Relaxed structures from a DFT study of P at the Σ5 (001) twist grain boundary in fcc Cu

They can include metastable forms and reference structures, such as a clean host or a free molecule. Learned potentials proposed many of the starting structures, and made any amorphous part.

A periodic cell (Cu149P), relaxed in r2SCAN with the first 20 atoms held:
150
Lattice="5.6536 5.6536 0 -5.6536 5.6536 0 -2.8221 -0.5261 27.4167" pbc="T T T"
Cu 0.778 2.521 0.184
Cu -0.217 4.824 0.183
Cu -3.695 6.005 0.18
Cu 1.959 6.004 0.18
Cu -1.391 6.999 0.187
Cu 4.263 6.999 0.187
Cu 0.778 8.175 0.184
Cu -0.217 10.479 0.183
Cu -1.39 2.632 25.441
Cu -3.695 3.625 25.447
Cu -5.87 4.803 25.442
Cu -0.216 4.804 25.442
Cu -4.876 7.107 25.445
Cu 0.778 7.106 25.445
Cu -1.39 8.286 25.441
Cu -3.695 9.279 25.447
Cu -2.543 0.307 25.665
Cu -2.543 5.96 25.665
Cu -5.37 3.142 27.379
Cu 0.284 3.142 27.379
Cu -0.884 3.133 1.921
Cu -4.226 4.244 1.921
Cu 1.428 4.244 1.922
Cu -1.998 5.361 1.924
Cu 3.655 5.36 1.921
Cu -3.11 7.671 1.921
Cu 2.543 7.67 1.92
Cu -0.883 8.787 1.92
Cu 0.274 0.861 1.984
Cu 0.274 6.516 1.985
Cu -1.44 1.443 3.725
Cu 0.828 2.58 3.727
Cu -2.564 3.702 3.736
Cu 3.09 3.705 3.735
Cu -0.301 4.826 3.725
Cu -3.686 5.964 3.726
Cu 1.969 5.965 3.725
Cu -1.439 7.097 3.725
Cu 0.83 8.235 3.725
Cu -0.303 10.479 3.725
Cu 0.254 0.889 5.509
Cu -0.877 3.153 5.52
Cu -4.268 4.287 5.52
Cu 1.386 4.287 5.519
Cu -2.003 5.413 5.518
Cu 3.649 5.415 5.523
Cu 0.254 6.544 5.508
Cu -3.137 7.675 5.517
Cu 2.515 7.676 5.522
Cu -0.875 8.805 5.52
Cu -1.447 1.474 7.305
Cu 0.81 2.602 7.299
Cu -2.582 3.738 7.312
Cu 3.075 3.728 7.304
Cu -0.321 4.861 7.315
Cu -3.71 5.998 7.307
Cu 1.933 5.995 7.305
Cu -1.447 7.118 7.309
Cu 0.808 8.257 7.303
Cu -0.315 10.517 7.313
Cu -3.16 2.057 9.085
Cu -0.888 3.175 9.107
Cu -4.283 4.313 9.105
Cu 1.37 4.302 9.096
Cu -2.029 5.442 9.109
Cu 3.621 5.445 9.065
Cu -5.408 6.586 9.096
Cu 0.235 6.582 9.101
Cu -3.156 7.706 9.096
Cu -0.896 8.829 9.103
Cu -5.973 4.895 10.835
Cu -1.478 1.526 10.887
Cu 0.828 2.605 10.935
Cu -2.596 3.727 10.9
Cu -0.313 4.898 10.86
Cu -3.726 6.026 10.917
Cu 1.905 6.067 10.885
Cu -1.509 7.166 10.903
Cu 0.804 8.281 10.925
Cu -2.635 9.389 10.903
P 3.61 5.448 12.442
Cu -1.998 5.364 12.632
Cu -0.92 8.966 12.645
Cu -0.775 3.255 12.657
Cu -4.274 4.362 12.671
Cu 1.395 4.485 12.717
Cu -5.576 6.523 12.705
Cu 0.068 6.651 12.695
Cu -3.13 2.054 12.851
Cu -3.199 7.613 12.881
Cu -0.275 4.807 14.604
Cu 3.121 5.851 14.647
Cu -5.857 4.744 14.652
Cu -1.384 2.44 14.793
Cu -3.566 3.613 14.798
Cu 2.044 3.561 14.821
Cu -2.59 5.915 14.828
Cu -4.75 7.06 14.843
Cu 0.951 7.068 14.822
Cu -1.374 8.04 14.773
Cu -0.822 0.775 16.533
Cu 0.298 3.094 16.548
Cu -1.925 4.208 16.545
Cu 1.457 5.317 16.512
Cu 0.31 8.732 16.537
Cu -1.921 9.853 16.517
Cu -3.051 1.914 16.57
Cu -4.229 5.316 16.565
Cu -0.794 6.431 16.553
Cu -3.061 7.593 16.613
Cu -1.38 2.513 18.339
Cu -3.645 3.636 18.331
Cu 2.009 3.652 18.336
Cu -5.911 4.769 18.347
Cu -0.242 4.771 18.345
Cu -2.511 5.895 18.343
Cu 3.141 5.893 18.337
Cu -4.789 7.038 18.335
Cu 0.88 7.031 18.33
Cu -1.369 8.171 18.342
Cu -3.088 1.957 20.117
Cu -5.343 3.087 20.135
Cu 0.308 3.089 20.136
Cu -1.953 4.218 20.122
Cu -4.217 5.347 20.118
Cu 1.438 5.351 20.125
Cu -6.48 6.483 20.123
Cu -0.823 6.482 20.123
Cu -3.088 7.613 20.113
Cu -1.954 9.872 20.126
Cu -2.529 0.276 21.903
Cu -1.406 2.534 21.912
Cu -3.649 3.667 21.912
Cu -5.92 4.806 21.911
Cu -0.267 4.806 21.911
Cu -2.53 5.93 21.899
Cu -4.787 7.05 21.909
Cu 0.866 7.053 21.913
Cu -1.405 8.188 21.909
Cu -3.649 9.32 21.912
Cu -5.361 3.115 23.647
Cu 0.293 3.114 23.646
Cu -3.092 1.96 23.714
Cu -1.98 4.271 23.708
Cu -4.206 5.386 23.712
Cu 1.447 5.386 23.713
Cu -6.517 6.497 23.708
Cu -0.865 6.498 23.707
Cu -3.091 7.613 23.711
Cu -1.98 9.923 23.708

A slab (Cu150P), relaxed in r2SCAN with the first 20 atoms held:
151
Lattice="5.6536 5.6536 0 -5.6536 5.6536 0 0 0 38.16" pbc="T T F"
Cu 0.785 1.468 17.111
Cu -1.386 2.646 17.111
Cu 1.963 3.638 17.111
Cu -0.207 4.817 17.111
Cu 0.785 7.121 17.111
Cu -1.386 8.3 17.111
Cu 1.963 9.292 17.111
Cu -0.207 10.47 17.111
Cu -2.538 5.969 17.332
Cu 3.116 5.969 17.332
Cu 0.289 3.142 19.046
Cu 0.289 8.796 19.046
Cu -3.035 4.294 19.266
Cu 2.619 4.294 19.266
Cu -0.863 5.473 19.266
Cu 4.791 5.473 19.266
Cu -4.213 6.466 19.266
Cu 1.441 6.465 19.266
Cu -2.042 7.644 19.266
Cu 3.612 7.644 19.266
P 0.289 3.142 5.183
Cu 0.858 1.362 6.409
Cu -1.491 2.574 6.408
Cu 2.069 3.71 6.408
Cu -0.279 4.92 6.409
Cu -3.704 3.742 6.502
Cu -2.538 5.968 6.504
Cu 3.116 5.968 6.507
Cu 0.89 7.134 6.502
Cu -1.372 8.195 6.502
Cu -0.312 10.456 6.502
Cu -0.842 0.889 8.217
Cu 0.289 3.142 8.204
Cu -1.964 4.273 8.216
Cu 3.674 4.259 8.224
Cu -4.248 5.411 8.223
Cu 1.42 5.394 8.217
Cu -0.828 6.526 8.223
Cu -3.112 7.663 8.216
Cu 2.558 7.678 8.223
Cu 0.289 8.795 8.245
Cu 0.851 1.45 10.008
Cu -1.404 2.58 10.008
Cu -3.666 3.706 10.018
Cu 1.982 3.703 10.008
Cu -0.273 4.834 10.008
Cu -2.538 5.968 10.008
Cu 3.116 5.968 10.007
Cu 0.853 7.096 10.019
Cu -1.41 8.23 10.018
Cu -0.275 10.494 10.019
Cu -0.843 0.882 11.798
Cu 0.289 3.142 11.805
Cu -1.97 4.274 11.798
Cu 3.68 4.275 11.798
Cu -4.231 5.404 11.797
Cu 1.421 5.401 11.798
Cu -0.845 6.533 11.797
Cu -3.106 7.663 11.798
Cu 2.552 7.662 11.798
Cu 0.289 8.795 11.809
Cu 0.854 1.438 13.582
Cu -1.415 2.577 13.582
Cu -3.66 3.708 13.583
Cu 1.993 3.706 13.582
Cu -0.276 4.845 13.582
Cu -2.538 5.969 13.579
Cu 3.116 5.969 13.577
Cu 0.854 7.091 13.582
Cu -1.415 8.229 13.583
Cu -0.276 10.5 13.582
Cu 0.289 3.142 15.317
Cu 0.289 8.796 15.318
Cu -0.866 0.872 15.38
Cu -1.981 4.297 15.382
Cu 3.672 4.297 15.379
Cu -4.21 5.412 15.38
Cu 1.444 5.412 15.38
Cu -0.866 6.525 15.38
Cu -3.095 7.641 15.382
Cu 2.559 7.641 15.379
Cu -0.267 1.471 21
Cu 1.96 2.587 21.001
Cu -1.383 3.698 21.001
Cu -4.809 4.814 21.002
Cu 0.844 4.814 21
Cu -0.267 7.125 21.002
Cu 1.96 8.24 21.002
Cu -1.383 9.352 21.002
Cu -2.538 5.969 21.064
Cu 3.115 5.969 21.064
Cu -1.972 2.019 22.803
Cu 0.288 3.143 22.813
Cu -3.104 4.266 22.803
Cu 2.549 4.266 22.803
Cu -0.834 5.403 22.803
Cu 4.82 5.404 22.803
Cu -4.242 6.536 22.802
Cu 1.411 6.535 22.803
Cu -1.972 7.673 22.803
Cu 0.289 8.796 22.814
Cu -0.278 1.447 24.595
Cu 1.984 2.576 24.594
Cu -1.407 3.709 24.595
Cu -4.798 4.839 24.594
Cu 0.855 4.839 24.595
Cu -2.538 5.97 24.585
Cu 3.115 5.97 24.585
Cu -0.279 7.1 24.594
Cu 1.985 8.229 24.594
Cu -1.408 9.363 24.594
Cu -1.974 2.011 26.381
Cu 0.288 3.143 26.382
Cu -3.103 4.274 26.381
Cu 2.551 4.274 26.381
Cu -0.843 5.405 26.381
Cu 4.81 5.406 26.38
Cu -4.234 6.534 26.381
Cu 1.42 6.534 26.381
Cu -1.975 7.665 26.381
Cu 0.288 8.796 26.381
Cu -0.277 1.447 28.172
Cu 1.984 2.578 28.173
Cu -1.408 3.708 28.173
Cu -4.8 4.839 28.172
Cu 0.854 4.839 28.172
Cu -2.539 5.97 28.174
Cu 3.115 5.97 28.174
Cu -0.277 7.1 28.172
Cu 1.984 8.231 28.172
Cu -1.408 9.362 28.172
Cu -1.973 2.013 29.971
Cu 0.288 3.143 29.971
Cu -3.105 4.274 29.971
Cu 2.549 4.274 29.971
Cu -0.842 5.404 29.971
Cu 4.811 5.404 29.971
Cu -4.235 6.536 29.971
Cu 1.419 6.535 29.971
Cu -1.973 7.666 29.971
Cu 0.288 8.797 29.971
Cu -0.277 1.447 31.706
Cu 1.984 2.578 31.706
Cu -1.408 3.708 31.706
Cu -4.801 4.839 31.706
Cu 0.853 4.839 31.706
Cu -2.539 5.97 31.705
Cu 3.115 5.97 31.706
Cu -0.277 7.101 31.706
Cu 1.984 8.232 31.706
Cu -1.408 9.362 31.706

A slab (Cu149P), relaxed in r2SCAN with the first 20 atoms held:
150
Lattice="5.6536 5.6536 0 -5.6536 5.6536 0 0 0 38.16" pbc="T T F"
Cu 0.785 1.468 17.111
Cu -1.386 2.646 17.111
Cu 1.963 3.638 17.111
Cu -0.207 4.817 17.111
Cu 0.785 7.121 17.111
Cu -1.386 8.3 17.111
Cu 1.963 9.292 17.111
Cu -0.207 10.47 17.111
Cu -2.538 5.969 17.332
Cu 3.116 5.969 17.332
Cu 0.289 3.142 19.046
Cu 0.289 8.796 19.046
Cu -3.035 4.294 19.266
Cu 2.619 4.294 19.266
Cu -0.863 5.473 19.266
Cu 4.791 5.473 19.266
Cu -4.213 6.466 19.266
Cu 1.441 6.465 19.266
Cu -2.042 7.644 19.266
Cu 3.612 7.644 19.266
Cu 0.854 1.445 6.488
Cu -1.408 2.576 6.488
Cu -3.669 3.708 6.488
Cu 1.984 3.707 6.488
Cu -0.278 4.838 6.488
Cu -2.539 5.969 6.488
Cu 3.115 5.968 6.488
Cu 0.853 7.099 6.488
Cu -1.408 8.23 6.488
Cu -0.278 10.492 6.488
Cu -0.843 0.881 8.219
Cu 0.288 3.142 8.219
Cu -1.973 4.272 8.219
Cu 3.681 4.272 8.219
Cu -4.235 5.403 8.219
Cu 1.418 5.403 8.219
Cu -0.842 6.534 8.219
Cu -3.104 7.665 8.22
Cu 2.549 7.665 8.219
Cu 0.288 8.795 8.219
Cu 0.852 1.446 10.013
Cu -1.407 2.577 10.013
Cu -3.67 3.706 10.013
Cu 1.983 3.707 10.012
Cu -0.276 4.837 10.012
Cu -2.538 5.968 10.011
Cu 3.115 5.969 10.011
Cu 0.853 7.1 10.013
Cu -1.407 8.231 10.013
Cu -0.276 10.491 10.012
Cu -0.843 0.882 11.797
Cu 0.288 3.141 11.806
Cu -1.971 4.273 11.797
Cu 3.682 4.273 11.796
Cu -4.234 5.402 11.796
Cu 1.419 5.401 11.797
Cu -0.843 6.535 11.796
Cu -3.105 7.665 11.795
Cu 2.548 7.664 11.796
Cu 0.288 8.796 11.807
Cu 0.854 1.438 13.583
Cu -1.416 2.576 13.582
Cu -3.661 3.708 13.582
Cu 1.992 3.707 13.583
Cu -0.277 4.846 13.583
Cu -2.539 5.969 13.572
Cu 3.114 5.968 13.572
Cu 0.854 7.092 13.582
Cu -1.417 8.23 13.582
Cu -0.277 10.5 13.583
Cu 0.288 3.142 15.318
Cu 0.288 8.796 15.317
Cu -0.868 0.871 15.38
Cu -1.983 4.298 15.38
Cu 3.671 4.298 15.38
Cu -4.209 5.413 15.38
Cu 1.444 5.413 15.381
Cu -0.867 6.525 15.38
Cu -3.094 7.64 15.382
Cu 2.559 7.64 15.38
Cu -0.266 1.472 21.001
Cu 1.962 2.586 21.006
Cu -1.381 3.699 21
Cu -4.809 4.815 21
Cu 0.845 4.813 21.002
Cu -0.267 7.124 21
Cu 1.961 8.24 21.001
Cu -1.383 9.352 21.002
Cu -2.538 5.97 21.065
Cu 3.117 5.968 21.064
Cu -1.972 2.019 22.801
Cu 0.288 3.144 22.816
Cu -3.103 4.265 22.801
Cu 2.553 4.267 22.808
Cu -0.833 5.403 22.806
Cu 4.821 5.403 22.808
Cu -4.244 6.533 22.807
Cu 1.412 6.535 22.801
Cu -1.969 7.671 22.807
Cu 0.291 8.796 22.811
Cu -0.278 1.45 24.597
Cu 1.986 2.575 24.588
Cu -1.408 3.708 24.597
Cu -4.795 4.836 24.598
Cu 0.86 4.839 24.597
Cu -2.539 5.968 24.587
Cu 3.115 5.972 24.588
Cu -0.274 7.101 24.598
Cu 1.986 8.229 24.593
Cu -1.404 9.36 24.597
Cu -1.967 2.012 26.383
Cu 0.299 3.147 26.382
Cu -3.101 4.278 26.384
Cu 2.559 4.266 26.381
Cu -0.841 5.404 26.373
Cu 4.813 5.405 26.373
Cu -4.237 6.541 26.381
Cu 1.424 6.529 26.384
Cu -1.981 7.659 26.381
Cu 0.286 8.794 26.385
Cu 1.987 8.23 28.142
Cu -0.277 1.451 28.177
Cu 1.987 2.576 28.191
Cu -1.393 3.717 28.166
Cu 0.861 4.84 28.177
Cu -4.808 4.851 28.167
Cu -2.541 5.967 28.178
Cu 3.128 5.956 28.167
Cu -0.287 7.089 28.166
Cu -1.403 9.355 28.177
Cu -1.974 2.005 29.943
Cu -3.095 4.271 29.942
Cu 1.415 6.535 29.942
Cu 0.294 8.801 29.943
Cu 0.273 3.127 29.985
Cu 2.537 4.289 29.984
Cu -0.84 5.402 29.989
Cu 4.814 5.403 29.99
Cu -4.217 6.518 29.985
Cu -1.952 7.679 29.985
Cu -0.224 1.379 31.714
Cu 1.987 2.576 31.707
Cu -1.483 3.648 31.733
Cu -4.737 4.761 31.733
Cu 0.788 4.787 31.714
Cu -2.468 6.02 31.713
Cu 3.057 6.044 31.733
Cu -0.197 7.158 31.733
P 1.988 8.228 31.669
Cu -1.456 9.427 31.714

A slab (Cu149P), relaxed in r2SCAN with the first 20 atoms held:
150
Lattice="5.6536 5.6536 0 -5.6536 5.6536 0 0 0 38.16" pbc="T T F"
Cu 0.785 1.468 17.111
Cu -1.386 2.646 17.111
Cu 1.963 3.638 17.111
Cu -0.207 4.817 17.111
Cu 0.785 7.121 17.111
Cu -1.386 8.3 17.111
Cu 1.963 9.292 17.111
Cu -0.207 10.47 17.111
Cu -2.538 5.969 17.332
Cu 3.116 5.969 17.332
Cu 0.289 3.142 19.046
Cu 0.289 8.796 19.046
Cu -3.035 4.294 19.266
Cu 2.619 4.294 19.266
Cu -0.863 5.473 19.266
Cu 4.791 5.473 19.266
Cu -4.213 6.466 19.266
Cu 1.441 6.465 19.266
Cu -2.042 7.644 19.266
Cu 3.612 7.644 19.266
P 0.289 3.142 5.184
Cu 0.858 1.363 6.41
Cu -1.491 2.574 6.409
Cu 2.068 3.711 6.409
Cu -0.28 4.922 6.41
Cu -3.704 3.743 6.502
Cu -2.538 5.97 6.504
Cu 3.115 5.97 6.507
Cu 0.89 7.135 6.502
Cu -1.372 8.195 6.501
Cu -0.313 10.457 6.502
Cu -0.843 0.89 8.217
Cu 0.289 3.143 8.204
Cu -1.964 4.275 8.216
Cu 3.673 4.26 8.224
Cu -4.248 5.412 8.223
Cu 1.42 5.395 8.217
Cu -0.828 6.527 8.223
Cu -3.112 7.664 8.216
Cu 2.557 7.679 8.224
Cu 0.289 8.796 8.246
Cu 0.85 1.45 10.008
Cu -1.404 2.581 10.008
Cu -3.666 3.707 10.018
Cu 1.981 3.704 10.008
Cu -0.273 4.835 10.008
Cu -2.538 5.969 10.008
Cu 3.115 5.969 10.007
Cu 0.853 7.097 10.019
Cu -1.41 8.231 10.018
Cu -0.275 10.495 10.019
Cu -0.843 0.883 11.798
Cu 0.289 3.142 11.805
Cu -1.97 4.275 11.798
Cu 3.68 4.276 11.798
Cu -4.231 5.405 11.797
Cu 1.42 5.402 11.798
Cu -0.845 6.533 11.797
Cu -3.106 7.664 11.797
Cu 2.551 7.662 11.797
Cu 0.288 8.796 11.808
Cu 0.854 1.439 13.582
Cu -1.415 2.578 13.581
Cu -3.661 3.708 13.582
Cu 1.993 3.707 13.582
Cu -0.276 4.846 13.582
Cu -2.538 5.969 13.579
Cu 3.115 5.969 13.577
Cu 0.854 7.092 13.582
Cu -1.416 8.23 13.582
Cu -0.276 10.5 13.582
Cu 0.288 3.143 15.317
Cu 0.289 8.796 15.318
Cu -0.866 0.872 15.38
Cu -1.981 4.297 15.381
Cu 3.672 4.297 15.379
Cu -4.21 5.412 15.379
Cu 1.444 5.412 15.38
Cu -0.866 6.526 15.379
Cu -3.095 7.641 15.382
Cu 2.559 7.641 15.379
Cu -0.267 1.471 21.001
Cu 1.961 2.587 21.003
Cu -1.383 3.698 21.001
Cu -4.809 4.814 21.003
Cu 0.845 4.814 21.002
Cu -0.268 7.124 21.003
Cu 1.96 8.24 21.004
Cu -1.382 9.352 21.003
Cu -2.538 5.969 21.065
Cu 3.116 5.969 21.065
Cu -1.972 2.018 22.803
Cu 0.289 3.142 22.814
Cu -3.103 4.265 22.804
Cu 2.55 4.266 22.805
Cu -0.834 5.402 22.803
Cu 4.82 5.403 22.804
Cu -4.243 6.535 22.805
Cu 1.411 6.535 22.804
Cu -1.972 7.672 22.805
Cu 0.289 8.796 22.814
Cu -0.278 1.446 24.596
Cu 1.985 2.575 24.595
Cu -1.407 3.708 24.596
Cu -4.797 4.838 24.596
Cu 0.856 4.838 24.596
Cu -2.538 5.968 24.586
Cu 3.115 5.97 24.586
Cu -0.278 7.1 24.595
Cu 1.985 8.229 24.595
Cu -1.407 9.363 24.595
Cu -1.975 2.01 26.384
Cu 0.287 3.14 26.385
Cu -3.102 4.271 26.384
Cu 2.549 4.275 26.384
Cu -0.843 5.404 26.381
Cu 4.811 5.405 26.38
Cu -4.23 6.531 26.383
Cu 1.421 6.535 26.384
Cu -1.972 7.666 26.383
Cu 0.291 8.795 26.384
Cu -0.278 1.439 28.17
Cu 1.985 2.576 28.175
Cu -1.413 3.704 28.177
Cu -4.796 4.832 28.176
Cu 0.848 4.84 28.171
Cu -2.531 5.967 28.172
Cu 3.113 5.974 28.178
Cu -0.27 7.102 28.176
Cu 1.985 8.23 28.188
Cu -1.405 9.367 28.17
Cu -1.999 2.018 29.992
Cu 0.282 3.128 29.959
Cu -3.11 4.246 29.993
Cu 2.537 4.279 29.959
Cu -0.841 5.403 29.965
Cu 4.812 5.403 29.965
Cu -4.221 6.527 29.959
Cu 1.426 6.561 29.992
Cu -1.964 7.678 29.959
Cu 0.316 8.789 29.992
Cu -0.277 1.449 31.687
Cu 1.985 2.577 31.695
Cu -1.383 3.716 31.682
Cu 0.858 4.839 31.686
Cu -4.809 4.861 31.682
Cu 3.125 5.945 31.681
Cu -2.541 5.968 31.685
Cu -0.299 7.091 31.682
Cu -1.406 9.357 31.687
